Relaxed structures from a DFT study of P on Te's site in free-standing monolayer 2H-MoTe2

They can include metastable forms and reference structures, such as a clean host or a free molecule. Learned potentials proposed many of the starting structures, and made any amorphous part.

A slab (Mo81PTe161, net moment 1 μB), relaxed in r2SCAN+rVV10:
243
Lattice="31.8562 0 0 -15.9281 27.5883 0 0 0 20" pbc="T T F"
Te 0 2.043 8.128
Te 3.556 2.036 8.233
Te 28.3 2.035 8.233
Te -1.772 5.127 8.234
Te 1.771 5.127 8.234
Te -14.143 26.556 8.234
Te 14.143 26.556 8.234
Te 7.085 2.043 8.276
Te 10.619 2.044 8.283
Te 14.158 2.044 8.282
Te 17.698 2.044 8.282
Te 21.238 2.044 8.282
Te 24.771 2.042 8.276
Te 5.31 5.109 8.271
Te 8.849 5.109 8.284
Te 12.389 5.109 8.282
Te 15.928 5.109 8.282
Te 19.468 5.109 8.282
Te 23.007 5.109 8.284
Te 26.546 5.109 8.271
Te -3.542 8.179 8.275
Te 0 8.188 8.262
Te 3.541 8.18 8.275
Te 7.08 8.175 8.284
Te 10.619 8.174 8.283
Te 14.158 8.174 8.282
Te 17.698 8.174 8.282
Te 21.238 8.174 8.282
Te 24.776 8.175 8.284
Te -5.31 11.239 8.283
Te -1.77 11.242 8.281
Te 1.771 11.242 8.281
Te 5.31 11.239 8.283
Te 8.849 11.24 8.282
Te 12.389 11.24 8.282
Te 15.928 11.24 8.282
Te 19.468 11.24 8.282
Te 23.007 11.24 8.282
Te -7.079 14.305 8.282
Te -3.54 14.305 8.282
Te 0 14.305 8.282
Te 3.54 14.305 8.282
Te 7.079 14.305 8.282
Te 10.619 14.305 8.282
Te 14.158 14.305 8.282
Te 17.698 14.305 8.282
Te 21.237 14.305 8.282
Te -8.849 17.37 8.282
Te -5.309 17.37 8.282
Te -1.77 17.37 8.282
Te 1.77 17.37 8.282
Te 5.309 17.37 8.282
Te 8.849 17.37 8.282
Te 12.389 17.37 8.282
Te 15.928 17.37 8.282
Te 19.468 17.37 8.282
Te -10.619 20.436 8.282
Te -7.079 20.436 8.282
Te -3.54 20.436 8.282
Te 0 20.436 8.282
Te 3.54 20.436 8.282
Te 7.079 20.436 8.282
Te 10.619 20.436 8.282
Te 14.159 20.435 8.284
Te 17.698 20.435 8.284
Te -12.384 23.497 8.275
Te -8.847 23.499 8.281
Te -5.309 23.501 8.282
Te -1.77 23.501 8.282
Te 1.77 23.501 8.282
Te 5.309 23.501 8.282
Te 8.847 23.499 8.281
Te 12.384 23.497 8.275
Te 15.928 23.501 8.271
Te -10.606 26.56 8.262
Te -7.076 26.565 8.281
Te -3.54 26.567 8.282
Te 0 26.567 8.282
Te 3.54 26.567 8.282
Te 7.076 26.565 8.281
Te 10.606 26.559 8.262
Mo 0 0.035 9.997
Mo 3.54 0.001 10.038
Mo 28.316 0.001 10.038
Mo -1.74 3.047 9.996
Mo 1.74 3.048 9.996
Mo 0 6.13 10.038
Mo 7.077 -0.001 10.068
Mo 10.619 0.001 10.077
Mo 14.158 0 10.076
Mo 17.698 0 10.076
Mo 21.238 0 10.076
Mo 24.779 -0.001 10.069
Mo 5.299 3.06 10.056
Mo 8.847 3.065 10.077
Mo 12.389 3.065 10.076
Mo 15.928 3.065 10.076
Mo 19.468 3.065 10.076
Mo 23.009 3.065 10.077
Mo 26.556 3.06 10.056
Mo -3.531 6.125 10.057
Mo 3.531 6.125 10.056
Mo 7.074 6.128 10.075
Mo 10.619 6.131 10.078
Mo 14.158 6.131 10.076
Mo 17.698 6.131 10.076
Mo 21.238 6.131 10.076
Mo 24.782 6.128 10.075
Mo -5.308 9.195 10.077
Mo -1.768 9.194 10.068
Mo 1.768 9.194 10.068
Mo 5.308 9.195 10.077
Mo 8.849 9.196 10.078
Mo 12.389 9.196 10.076
Mo 15.928 9.196 10.076
Mo 19.468 9.196 10.076
Mo 23.007 9.196 10.078
Mo -7.079 12.262 10.076
Mo -3.54 12.261 10.077
Mo 0 12.262 10.076
Mo 3.54 12.261 10.077
Mo 7.079 12.262 10.076
Mo 10.619 12.262 10.076
Mo 14.158 12.262 10.076
Mo 17.698 12.262 10.076
Mo 21.238 12.262 10.076
Mo -8.849 15.327 10.076
Mo -5.309 15.327 10.076
Mo -1.77 15.327 10.076
Mo 1.77 15.327 10.076
Mo 5.309 15.327 10.076
Mo 8.849 15.327 10.076
Mo 12.389 15.327 10.076
Mo 15.928 15.327 10.076
Mo 19.468 15.327 10.076
Mo -10.619 18.392 10.076
Mo -7.079 18.392 10.076
Mo -3.54 18.392 10.076
Mo 0 18.392 10.076
Mo 3.54 18.392 10.076
Mo 7.079 18.392 10.076
Mo 10.619 18.392 10.076
Mo 14.158 18.392 10.076
Mo 17.698 18.392 10.076
Mo -12.389 21.46 10.077
Mo -8.849 21.457 10.076
Mo -5.309 21.457 10.076
Mo -1.77 21.457 10.076
Mo 1.77 21.457 10.076
Mo 5.309 21.457 10.076
Mo 8.849 21.457 10.076
Mo 12.389 21.459 10.077
Mo 15.928 21.464 10.075
Mo -14.158 24.533 10.057
Mo -10.619 24.526 10.068
Mo -7.079 24.523 10.076
Mo -3.54 24.523 10.076
Mo 0 24.523 10.076
Mo 3.54 24.523 10.076
Mo 7.079 24.523 10.076
Mo 10.619 24.526 10.068
Mo 14.158 24.533 10.057
P 0 2.044 11.269
Te 3.491 2.042 11.826
Te 28.364 2.042 11.826
Te -1.744 5.068 11.826
Te 1.744 5.069 11.826
Te -14.18 26.609 11.826
Te 14.18 26.609 11.826
Te 7.063 2.043 11.861
Te 10.619 2.044 11.871
Te 14.158 2.044 11.871
Te 17.698 2.044 11.871
Te 21.238 2.044 11.871
Te 24.792 2.043 11.862
Te 5.292 5.099 11.858
Te 8.845 5.108 11.872
Te 12.389 5.109 11.871
Te 15.928 5.109 11.871
Te 19.468 5.109 11.871
Te 23.011 5.108 11.872
Te 26.563 5.099 11.858
Te -3.531 8.161 11.862
Te 0 8.157 11.855
Te 3.531 8.161 11.862
Te 7.076 8.172 11.871
Te 10.619 8.174 11.872
Te 14.158 8.174 11.871
Te 17.698 8.174 11.871
Te 21.238 8.174 11.871
Te 24.78 8.172 11.872
Te -5.31 11.239 11.871
Te -1.769 11.236 11.869
Te 1.769 11.236 11.869
Te 5.31 11.239 11.871
Te 8.849 11.24 11.871
Te 12.389 11.24 11.871
Te 15.928 11.24 11.871
Te 19.468 11.24 11.871
Te 23.007 11.24 11.871
Te -7.079 14.305 11.871
Te -3.54 14.305 11.871
Te 0 14.305 11.871
Te 3.54 14.305 11.871
Te 7.079 14.305 11.871
Te 10.619 14.305 11.871
Te 14.158 14.305 11.871
Te 17.698 14.305 11.871
Te 21.237 14.305 11.871
Te -8.849 17.37 11.871
Te -5.309 17.37 11.871
Te -1.77 17.37 11.871
Te 1.77 17.37 11.871
Te 5.309 17.37 11.871
Te 8.849 17.37 11.871
Te 12.389 17.37 11.871
Te 15.928 17.37 11.871
Te 19.468 17.37 11.871
Te -10.619 20.436 11.871
Te -7.079 20.436 11.871
Te -3.54 20.436 11.871
Te 0 20.436 11.871
Te 3.54 20.436 11.871
Te 7.079 20.436 11.871
Te 10.619 20.436 11.871
Te 14.159 20.44 11.872
Te 17.697 20.44 11.872
Te -12.395 23.515 11.862
Te -8.852 23.503 11.869
Te -5.309 23.501 11.871
Te -1.77 23.501 11.871
Te 1.77 23.501 11.871
Te 5.309 23.501 11.871
Te 8.852 23.503 11.869
Te 12.396 23.515 11.862
Te 15.928 23.521 11.858
Te -10.633 26.575 11.855
Te -7.082 26.568 11.869
Te -3.54 26.567 11.871
Te 0 26.567 11.871
Te 3.54 26.567 11.871
Te 7.082 26.568 11.869
Te 10.633 26.575 11.855

A slab (Mo36PTe71, charge -1), relaxed in rev-vdW-DF2:
108
Lattice="21.2289 0 0 -10.6145 18.3848 0 0 0 20" pbc="T T F"
Te 0 2.042 8.084
Te 3.538 2.036 8.247
Te 17.691 2.037 8.247
Te -1.764 5.108 8.247
Te 1.764 5.109 8.246
Te -8.84 17.366 8.246
Te 8.84 17.367 8.246
Te 7.076 2.039 8.286
Te 10.615 2.041 8.294
Te 14.153 2.039 8.287
Te 5.306 5.106 8.271
Te 8.845 5.104 8.298
Te 12.384 5.104 8.298
Te 15.924 5.105 8.272
Te -3.535 8.172 8.286
Te 0 8.181 8.265
Te 3.535 8.172 8.286
Te 7.074 8.172 8.298
Te 10.614 8.171 8.299
Te 14.155 8.172 8.298
Te -5.306 11.236 8.294
Te -1.769 11.238 8.293
Te 1.769 11.238 8.293
Te 5.306 11.236 8.294
Te 8.844 11.238 8.298
Te 12.385 11.238 8.298
Te -7.073 14.302 8.287
Te -3.535 14.298 8.293
Te 0 14.299 8.292
Te 3.535 14.298 8.293
Te 7.073 14.302 8.287
Te 10.615 14.301 8.272
Te -5.297 17.358 8.266
Te -1.766 17.361 8.293
Te 1.767 17.361 8.293
Te 5.297 17.357 8.266
Mo 0 0.105 10.005
Mo -1.678 3.01 10.006
Mo 1.677 3.011 10.006
Mo 10.614 0 10.103
Mo 17.687 -0.002 10.057
Mo 5.293 3.068 10.076
Mo 8.842 3.058 10.102
Mo 12.387 3.058 10.102
Mo 15.937 3.067 10.077
Mo 0 6.132 10.057
Mo 3.533 6.112 10.076
Mo 7.066 6.122 10.098
Mo 10.614 6.128 10.106
Mo 14.163 6.122 10.098
Mo 17.695 6.113 10.076
Mo -5.301 9.193 10.102
Mo -1.76 9.188 10.092
Mo 1.76 9.188 10.092
Mo 5.3 9.192 10.102
Mo 8.845 9.193 10.107
Mo 12.384 9.192 10.107
Mo -7.073 12.262 10.102
Mo -3.538 12.256 10.103
Mo 0 12.259 10.103
Mo 3.538 12.256 10.103
Mo 7.073 12.262 10.102
Mo 10.614 12.269 10.099
Mo -5.306 15.33 10.093
Mo -1.767 15.319 10.103
Mo 1.767 15.319 10.103
Mo 5.306 15.33 10.093
Mo 8.856 15.333 10.076
Mo 12.373 15.333 10.077
Mo -7.073 18.382 10.057
Mo -3.546 18.379 10.092
Mo 3.546 18.379 10.093
P 0 2.042 11.497
Te 3.457 2.05 11.85
Te 7.048 2.042 11.897
Te 10.614 2.042 11.912
Te 14.181 2.042 11.897
Te 17.773 2.05 11.851
Te -1.734 5.031 11.85
Te 1.734 5.031 11.851
Te 5.283 5.093 11.897
Te 8.836 5.103 11.909
Te 12.392 5.103 11.909
Te 15.946 5.093 11.898
Te -3.523 8.146 11.897
Te 0 8.143 11.895
Te 3.523 8.146 11.896
Te 7.068 8.165 11.909
Te 10.614 8.171 11.916
Te 14.161 8.165 11.909
Te -5.306 11.235 11.912
Te -1.768 11.226 11.907
Te 1.768 11.226 11.907
Te 5.306 11.235 11.912
Te 8.846 11.245 11.91
Te 12.383 11.245 11.909
Te -7.09 14.325 11.897
Te -3.545 14.304 11.907
Te 0 14.299 11.914
Te 3.545 14.305 11.908
Te 7.091 14.325 11.897
Te 10.614 14.329 11.898
Te -8.894 17.433 11.851
Te -5.331 17.378 11.896
Te -1.777 17.366 11.907
Te 1.777 17.366 11.908
Te 5.331 17.378 11.896
Te 8.892 17.432 11.851

A slab (Mo81PTe161, charge -1), relaxed in r2SCAN+rVV10:
243
Lattice="31.8562 0 0 -15.9281 27.5883 0 0 0 20" pbc="T T F"
Te 0 2.043 8.086
Te 3.538 2.037 8.249
Te 28.317 2.038 8.249
Te -1.765 5.11 8.249
Te 1.764 5.11 8.248
Te -14.154 26.57 8.248
Te 14.153 26.57 8.248
Te 7.078 2.039 8.291
Te 10.618 2.041 8.312
Te 14.158 2.041 8.323
Te 17.698 2.041 8.323
Te 21.238 2.04 8.313
Te 24.778 2.039 8.292
Te 5.307 5.107 8.276
Te 8.846 5.105 8.308
Te 12.387 5.107 8.321
Te 15.928 5.107 8.325
Te 19.469 5.107 8.321
Te 23.01 5.105 8.308
Te 26.55 5.107 8.277
Te -3.535 8.175 8.291
Te 0 8.186 8.27
Te 3.534 8.175 8.291
Te 7.075 8.174 8.308
Te 10.616 8.173 8.319
Te 14.157 8.173 8.327
Te 17.699 8.173 8.327
Te 21.24 8.173 8.319
Te 24.781 8.174 8.308
Te -5.307 11.24 8.312
Te -1.769 11.246 8.305
Te 1.769 11.246 8.305
Te 5.307 11.24 8.312
Te 8.846 11.24 8.321
Te 12.387 11.24 8.327
Te 15.928 11.24 8.328
Te 19.469 11.24 8.327
Te 23.01 11.24 8.321
Te -7.077 14.306 8.323
Te -3.539 14.308 8.32
Te 0 14.311 8.317
Te 3.539 14.308 8.32
Te 7.077 14.306 8.323
Te 10.617 14.306 8.325
Te 14.158 14.306 8.327
Te 17.699 14.306 8.327
Te 21.239 14.306 8.325
Te -8.847 17.372 8.323
Te -5.307 17.372 8.324
Te -1.769 17.373 8.325
Te 1.769 17.373 8.325
Te 5.307 17.372 8.324
Te 8.847 17.372 8.323
Te 12.387 17.373 8.321
Te 15.928 17.374 8.32
Te 19.469 17.373 8.321
Te -10.616 20.438 8.313
Te -7.076 20.435 8.32
Te -3.537 20.435 8.325
Te 0 20.436 8.326
Te 3.537 20.435 8.325
Te 7.076 20.435 8.32
Te 10.616 20.438 8.313
Te 14.157 20.44 8.308
Te 17.7 20.44 8.308
Te -12.385 23.505 8.291
Te -8.843 23.498 8.305
Te -5.304 23.498 8.317
Te -1.768 23.499 8.325
Te 1.768 23.499 8.325
Te 5.304 23.498 8.317
Te 8.843 23.499 8.305
Te 12.385 23.505 8.292
Te 15.928 23.505 8.277
Te -10.608 26.561 8.271
Te -7.074 26.563 8.305
Te -3.537 26.564 8.32
Te 0 26.564 8.324
Te 3.537 26.564 8.32
Te 7.074 26.563 8.305
Te 10.608 26.56 8.271
Mo 3.542 -0.002 10.044
Mo 28.314 -0.001 10.044
Mo 0 0.105 9.992
Mo -1.678 3.011 9.993
Mo 1.678 3.012 9.993
Mo 0 6.133 10.044
Mo 10.616 -0.002 10.106
Mo 14.158 -0.003 10.117
Mo 17.698 -0.003 10.117
Mo 21.24 -0.002 10.107
Mo 5.293 3.067 10.064
Mo 8.839 3.059 10.097
Mo 12.384 3.062 10.113
Mo 15.928 3.063 10.118
Mo 19.473 3.062 10.113
Mo 23.017 3.059 10.097
Mo 26.564 3.067 10.065
Mo -3.533 6.115 10.064
Mo 3.532 6.114 10.064
Mo 7.065 6.123 10.091
Mo 10.612 6.127 10.109
Mo 14.156 6.128 10.118
Mo 17.7 6.128 10.118
Mo 21.244 6.127 10.11
Mo 24.791 6.123 10.091
Mo -5.299 9.191 10.097
Mo -1.761 9.191 10.084
Mo 1.761 9.191 10.084
Mo 5.299 9.191 10.097
Mo 8.842 9.192 10.109
Mo 12.384 9.194 10.118
Mo 15.928 9.195 10.121
Mo 19.472 9.194 10.118
Mo 23.014 9.192 10.109
Mo -7.074 12.259 10.113
Mo -3.537 12.26 10.106
Mo 0 12.263 10.103
Mo 3.537 12.26 10.106
Mo 7.074 12.259 10.113
Mo 10.615 12.261 10.118
Mo 14.157 12.262 10.121
Mo 17.699 12.262 10.121
Mo 21.241 12.261 10.118
Mo -8.847 15.328 10.118
Mo -5.307 15.328 10.117
Mo -1.768 15.327 10.115
Mo 1.768 15.327 10.115
Mo 5.307 15.328 10.117
Mo 8.847 15.328 10.118
Mo 12.387 15.33 10.118
Mo 15.928 15.332 10.118
Mo 19.469 15.33 10.118
Mo -10.618 18.398 10.113
Mo -7.077 18.394 10.117
Mo -3.539 18.393 10.119
Mo 0 18.393 10.12
Mo 3.539 18.393 10.119
Mo 7.077 18.394 10.117
Mo 10.618 18.398 10.113
Mo 14.158 18.4 10.11
Mo 17.698 18.4 10.11
Mo -12.388 21.469 10.097
Mo -8.849 21.461 10.107
Mo -5.308 21.458 10.115
Mo -1.769 21.457 10.12
Mo 1.769 21.457 10.12
Mo 5.308 21.458 10.115
Mo 8.849 21.461 10.107
Mo 12.388 21.469 10.097
Mo 15.928 21.474 10.091
Mo -14.168 24.537 10.065
Mo -10.618 24.533 10.084
Mo -7.078 24.522 10.103
Mo -3.54 24.521 10.115
Mo 0 24.522 10.119
Mo 3.54 24.521 10.115
Mo 7.078 24.522 10.103
Mo 10.618 24.533 10.084
Mo 14.168 24.537 10.064
Mo -8.857 27.583 10.084
Mo 8.857 27.583 10.084
P 0 2.043 11.468
Te 3.456 2.05 11.823
Te 28.401 2.05 11.823
Te -1.733 5.032 11.823
Te 1.733 5.032 11.823
Te -14.208 26.638 11.823
Te 14.206 26.637 11.823
Te 7.042 2.041 11.874
Te 10.602 2.042 11.899
Te 14.153 2.042 11.909
Te 17.703 2.042 11.909
Te 21.254 2.041 11.9
Te 24.814 2.042 11.875
Te 5.279 5.092 11.871
Te 8.828 5.101 11.892
Te 12.378 5.105 11.906
Te 15.928 5.106 11.911
Te 19.478 5.105 11.906
Te 23.028 5.101 11.892
Te 26.577 5.091 11.872
Te -3.519 8.143 11.874
Te 0 8.141 11.87
Te 3.519 8.142 11.874
Te 7.062 8.16 11.892
Te 10.608 8.168 11.905
Te 14.154 8.171 11.912
Te 17.702 8.171 11.912
Te 21.249 8.168 11.905
Te 24.794 8.16 11.892
Te -5.3 11.226 11.899
Te -1.765 11.223 11.89
Te 1.765 11.223 11.89
Te 5.3 11.226 11.899
Te 8.84 11.233 11.906
Te 12.384 11.238 11.912
Te 15.928 11.24 11.914
Te 19.472 11.238 11.912
Te 23.016 11.233 11.906
Te -7.075 14.301 11.909
Te -3.537 14.298 11.906
Te 0 14.297 11.905
Te 3.537 14.298 11.906
Te 7.075 14.301 11.909
Te 10.616 14.306 11.911
Te 14.158 14.31 11.912
Te 17.699 14.31 11.912
Te 21.24 14.306 11.911
Te -8.85 17.376 11.909
Te -5.31 17.37 11.912
Te -1.77 17.368 11.912
Te 1.77 17.368 11.912
Te 5.31 17.37 11.912
Te 8.85 17.376 11.909
Te 12.39 17.381 11.906
Te 15.928 17.383 11.906
Te 19.466 17.381 11.906
Te -7.084 20.442 11.906
Te -3.542 20.437 11.912
Te 0 20.436 11.914
Te 3.542 20.437 11.912
Te 7.084 20.442 11.906
Te -10.625 20.451 11.9
Te 10.625 20.451 11.9
Te 14.162 20.458 11.892
Te 17.694 20.458 11.892
Te -12.405 23.535 11.874
Te -8.861 23.513 11.891
Te -5.316 23.505 11.905
Te -1.772 23.502 11.912
Te 1.772 23.502 11.912
Te 5.316 23.505 11.906
Te 8.861 23.514 11.891
Te 12.406 23.535 11.874
Te 15.928 23.538 11.872
Te -10.647 26.583 11.87
Te -7.096 26.571 11.89
Te -3.547 26.567 11.906
Te 0 26.567 11.912
Te 3.547 26.567 11.906
Te 7.096 26.571 11.891
Te 10.647 26.583 11.87
